Relaxed structures: Tl2PtBr4

In Tl2PtBr4, a fraction x of the Pt atoms was replaced by Ni. Every composition used one cell of 14 atoms with 2 of these sites, and the atoms and the lattice relaxed.

Tl2PtBr4 (P4/mmm), relaxed in HSE06 (VASP):
{"group": "P4/mmm", "cell": {"a": 7.518, "c": 4.486}, "sites": [["Br", "4j", 0.2295, 0.2295, 0], ["Pt", "1a", 0, 0, 0], ["Tl", "2e", 0, 0.5, 0.5]]}

Tl2PtBr4 (P4/mmm), relaxed in PBEsol (VASP):
{"group": "P4/mmm", "cell": {"a": 7.32, "c": 4.302}, "sites": [["Br", "4j", 0.2345, 0.2345, 0], ["Pt", "1a", 0, 0, 0], ["Tl", "2e", 0, 0.5, 0.5]]}

Tl2PtBr4 (P4/mmm), relaxed in r2SCAN (VASP):
{"group": "P4/mmm", "cell": {"a": 7.45, "c": 4.382}, "sites": [["Br", "4j", 0.2326, 0.2326, 0], ["Pt", "1a", 0, 0, 0], ["Tl", "2e", 0, 0.5, 0.5]]}

Tl4NiPtBr8 (I4/mmm), relaxed in PBEsol (VASP):
{"group": "I4/mmm", "cell": {"a": 10.298, "c": 8.605}, "sites": [["Br", "8i", 0, 0.2241, 0], ["Br", "8j", 0, 0.2358, 0.5], ["Ni", "2a", 0, 0, 0], ["Pt", "2b", 0, 0, 0.5], ["Tl", "8f", 0.25, 0.25, 0.25]]}

Tl4NiPtBr8 (I4/mmm), relaxed in r2SCAN (VASP):
{"group": "I4/mmm", "cell": {"a": 10.499, "c": 8.746}, "sites": [["Br", "8i", 0, 0.2229, 0], ["Br", "8j", 0, 0.2334, 0.5], ["Ni", "2a", 0, 0, 0], ["Pt", "2b", 0, 0, 0.5], ["Tl", "8f", 0.25, 0.25, 0.25]]}

Tl2NiBr4 (P4/mmm), relaxed in HSE06 (VASP):
{"group": "P4/mmm", "cell": {"a": 7.492, "c": 4.442}, "sites": [["Br", "4j", 0.2212, 0.2212, 0], ["Ni", "1a", 0, 0, 0], ["Tl", "2e", 0, 0.5, 0.5]]}

Tl2NiBr4 (P4/mmm), relaxed in PBEsol (VASP):
{"group": "P4/mmm", "cell": {"a": 7.243, "c": 4.31}, "sites": [["Br", "4j", 0.2253, 0.2253, 0], ["Ni", "1a", 0, 0, 0], ["Tl", "2e", 0, 0.5, 0.5]]}

Tl2NiBr4 (P4/mmm), relaxed in r2SCAN (VASP):
{"group": "P4/mmm", "cell": {"a": 7.398, "c": 4.371}, "sites": [["Br", "4j", 0.2236, 0.2236, 0], ["Ni", "1a", 0, 0, 0], ["Tl", "2e", 0, 0.5, 0.5]]}
